Relaxed surfaces of MgTi3Al2O10 (P-1)

Miller indices refer to the conventional cell with roughly a = 5.5 Å, b = 5.5 Å, c = 6.9 Å, alpha = 108.6°, beta = 108.6°, gamma = 53.8°. A slab's termination, or an adsorbate's site, needn't be the most stable one. Unless it was free, the lattice is the bulk crystal's, which may come from another functional.

A (01-2) slab (8 Al, 4 Mg, 40 O and 12 Ti atoms), relaxed in r2SCAN:
64
Lattice="5.4883 0 0 -1.113 10.1428 0 0 0 26.3289" pbc="T T F"
O -0.022 7.036 7.497
O 1.659 9.24 7.942
O -1.034 9.967 8.12
O 4.807 2.137 8.409
Ti 3.732 0.553 8.495
Ti 0.094 8.519 8.501
O 2.27 1.735 8.599
Al 0.245 5.774 8.709
Mg 3.348 3.376 8.893
O 4.098 5.191 8.861
Al 0.702 1.242 9.22
O 1.537 4.608 9.192
Ti 2.882 6.369 9.655
O 1.063 7.054 9.72
O 3.851 7.867 9.741
O 4.076 0.426 10.34
O 0.005 9.845 10.409
O 0.51 2.385 10.77
O 3.335 3.315 10.947
Ti 1.406 3.928 11.094
Al 3.806 9.069 11.157
O 2.742 5.755 11.344
O 0.044 5.065 11.549
Ti 4.348 1.736 11.779
Mg 1.025 6.865 11.79
O 2.144 8.624 11.849
O -0.564 8.03 12.205
Ti 0.771 9.7 12.217
Al 3.919 4.611 12.267
O 5.329 0.38 12.532
O 2.654 1.244 12.623
O 2.049 3.971 13.089
O 4.481 3.083 13.24
O 3.876 5.81 13.706
O 1.2 6.673 13.797
Al 2.611 2.443 14.062
Ti 4.646 7.497 14.111
O 0.493 9.167 14.124
Mg 0.016 0.188 14.538
Ti 2.182 5.318 14.55
O 3.273 8.573 14.479
O 0.997 1.989 14.78
O 3.788 1.299 14.985
Ti 5.123 3.126 15.235
Al 1.611 8.128 15.172
O 3.195 3.739 15.381
O 0.531 4.668 15.559
O -0.076 7.351 15.919
O 2.454 6.628 15.989
O 5.467 0 16.609
O 1.566 9.33 16.588
Ti 3.648 0.685 16.674
O 4.993 2.446 17.137
Al 0.339 5.811 17.109
Mg 3.182 3.678 17.436
O 2.432 1.862 17.468
Al 0.797 1.28 17.62
O 4.26 5.319 17.73
Ti 2.798 6.501 17.834
Ti -0.165 8.678 17.828
O 1.723 4.917 17.92
O 0.963 7.229 18.209
O 3.758 7.957 18.387
O 1.064 0.018 18.832

A (001) slab (4 Al, 2 Mg, 20 O and 6 Ti atoms), relaxed in r2SCAN with the first 12 atoms held:
32
Lattice="4.991 0 0 -2.4298 4.9212 0 0 0 26.9993" pbc="T T F"
O -0.66 3.94 11.324
O 0.841 1.562 12.033
Ti 2.466 0.847 12.325
O 1.527 4.275 12.643
Al 0.057 3.009 12.793
O 3.371 2.229 13.16
O -0.754 4.616 13.839
Ti 2.526 3.687 14.197
O 0.815 2.758 14.554
O 4.111 0.224 15.234
Al 0.004 4.365 15.601
O -1.466 3.099 15.75
O 1.426 2.155 7.39
Ti 0.007 1.331 7.985
O 3.277 0.396 8.142
O -0.917 2.808 8.676
Al 2.458 1.924 9.002
O 0.954 0.635 9.343
Ti 0.164 4.153 9.552
O 1.705 3.329 9.882
O 3.203 0.98 10.571
Mg 2.562 4.872 11.017
Ti 0.01 1.599 16.081
O 1.629 0.86 16.428
O 0.71 3.398 17.127
Mg 2.51 2.501 17.384
O 4.108 1.343 17.672
O -1.791 3.877 18.731
Ti 0.002 3.406 18.937
Al 4.721 0.442 19.107
O 0.538 1.869 19.721
O 0.8 4.737 19.754

A (11-2) slab (8 Al, 4 Mg, 40 O and 12 Ti atoms), relaxed in r2SCAN:
64
Lattice="4.991 0 0 -0.0614 9.8231 0 0 0 27.5625" pbc="T T F"
O 3.414 4.016 7.422
O 0.713 5.176 8.004
O 1.845 0.135 8.054
Al 4.818 3.483 8.416
O 3.254 6.655 8.529
O 4.161 1.735 8.623
Ti 2.4 4.806 8.616
Ti 2.297 8.236 8.722
O 1.513 2.922 8.946
O 0.616 7.834 9.077
Mg -0.007 9.808 9.128
Ti 2.502 1.44 9.322
Al 4.911 6.168 9.438
O 4.098 4.418 9.821
O 3.239 9.203 9.946
O 1.388 5.419 10.445
O 1.116 0.586 10.645
O 4.224 6.622 11.173
O 3.358 1.637 11.266
Ti 0.004 4.559 11.645
Al 2.479 9.621 11.651
O 1.67 8.002 11.896
O 0.902 2.967 11.974
Mg 2.483 6.059 12.073
Ti 0.044 1.225 12.25
O 3.353 4.229 12.38
O 4.156 9.254 12.395
Ti 0.04 7.616 12.555
Al 2.576 2.662 12.766
O 1.775 0.76 13.08
O 0.708 5.653 13.063
O 4.059 1.814 13.736
O 3.502 6.75 13.827
O 1.862 2.911 14.499
O 0.795 7.804 14.482
Al -0.006 5.901 14.797
Ti 2.53 0.947 15.008
O 4.207 4.335 15.183
O 3.343 9.132 15.168
Ti 2.526 7.339 15.313
Mg 0.087 2.504 15.49
O 1.668 5.597 15.588
O 0.9 0.561 15.667
Ti 2.566 4.004 15.917
Al 0.03 8.765 15.911
O 4.203 6.926 16.296
O 3.336 1.941 16.389
O 1.454 7.977 16.917
O 1.182 3.144 17.118
O 4.26 9.183 17.616
O 3.462 4.145 17.742
Al 2.649 2.396 18.124
Ti 0.067 7.123 18.241
Mg 2.516 8.578 18.434
O 1.954 0.73 18.486
O 1.056 5.642 18.616
Ti 0.273 0.327 18.84
Ti 0.17 3.757 18.946
O 3.4 6.828 18.94
O 4.307 1.908 19.034
Al 2.742 5.08 19.146
O 0.724 8.428 19.509
O 1.856 3.387 19.559
O 4.147 4.547 20.14

A (21-4) slab (14 Al, 7 Mg, 70 O and 21 Ti atoms), relaxed in r2SCAN:
112
Lattice="9.014 0 0 -0.1042 10.9901 0 0 0 27.0661" pbc="T T F"
O 6.612 8.255 7.49
O 6.604 0.403 8.213
O 7.826 5.062 8.197
Mg 7.837 6.99 8.447
O 1.082 0.505 8.496
O 8.322 2.706 8.456
O 2.76 9.531 8.53
Ti 6.503 9.567 8.59
Ti 8.312 0.884 8.822
O 5.237 3.015 8.822
Al 6.869 3.716 8.821
O 2.136 5.414 8.864
O 0.721 7.79 8.9
Al 0.997 9.64 8.883
Ti 0.612 4.271 8.967
O 8.249 9.827 8.992
O 1.734 3.015 9.767
O 3.51 0.813 10.01
Ti 1.666 6.797 10.09
O 6.903 7.453 10.137
O 5.247 9.394 10.071
Al 1.7 1.254 10.203
Ti 3.331 9.791 10.157
Ti 4.977 1.907 10.281
Mg 3.299 4.369 10.281
O 0.15 5.355 10.303
O 3.291 7.706 10.384
O 8.793 1.086 10.619
O 6.891 3.51 10.627
O 4.99 5.611 10.571
Al 5.092 7.422 10.581
O 1.44 10.106 10.612
O 6.085 0.825 11.278
O 4.34 3.128 11.534
O 2.206 5.388 11.691
O 0.484 7.413 11.731
Ti 6.027 4.663 11.795
O 7.612 9.632 11.762
Ti 7.609 7.684 11.865
Al 5.77 10.103 11.904
Mg 7.584 2.143 11.956
O 1.82 1.183 12.119
Al 0.276 5.239 12.099
Ti 0.145 10.641 12.085
O 7.462 5.728 12.198
O 5.614 8.011 12.205
O 3.909 9.919 12.201
O 0.156 3.469 12.324
O 6.331 3.197 13.212
O 8.527 0.903 13.292
O 4.655 5.141 13.28
O 1.101 9.672 13.265
Ti 1.172 2.429 13.401
O 2.789 7.469 13.407
Al 4.462 3.076 13.485
Ti 2.723 5.49 13.533
Mg 2.671 10.985 13.533
Al 0.985 7.904 13.581
O 2.658 3.51 13.659
Ti 4.274 8.551 13.665
O 4.346 1.308 13.801
O 0.791 5.839 13.786
O 5.934 10.077 13.774
O 8.13 7.783 13.854
O 5.29 7.511 14.742
O 1.538 1.061 14.866
O 8.847 2.969 14.861
O 6.999 5.252 14.868
O 3.627 9.796 14.947
Ti 5.302 0.339 14.981
Al 5.171 5.741 14.967
Mg 6.876 8.836 15.11
Al 8.691 0.877 15.162
Ti 6.852 3.296 15.201
O 6.849 1.347 15.304
O 4.963 3.567 15.335
Ti 8.434 6.316 15.271
O 3.241 5.592 15.375
O 1.107 7.852 15.532
O 8.376 10.155 15.788
O 7.57 7.47 16.439
O 5.668 9.894 16.447
O 4.007 0.873 16.455
Al 0.355 3.557 16.485
O 0.457 5.369 16.495
O 2.155 3.274 16.682
O 5.297 5.625 16.763
Mg 2.148 6.611 16.785
Ti 0.469 9.072 16.785
Ti 2.116 1.189 16.909
O 7.558 3.526 16.929
Al 3.747 9.725 16.863
O 0.2 1.586 16.995
Ti 3.781 4.183 16.976
O 1.937 10.167 17.056
O 3.713 7.965 17.299
O 6.212 1.153 18.074
Ti 4.835 6.709 18.099
Al 4.449 1.339 18.183
O 4.726 3.19 18.166
O 3.311 5.566 18.202
Al 7.592 7.263 18.245
O 0.21 7.965 18.244
Ti 6.148 10.096 18.244
O 2.687 1.449 18.536
Ti 7.958 1.413 18.476
Mg 6.624 3.989 18.619
O 6.139 8.274 18.611
O 4.365 10.475 18.57
O 6.635 5.918 18.87
O 7.857 10.577 18.853
O 7.849 2.725 19.576
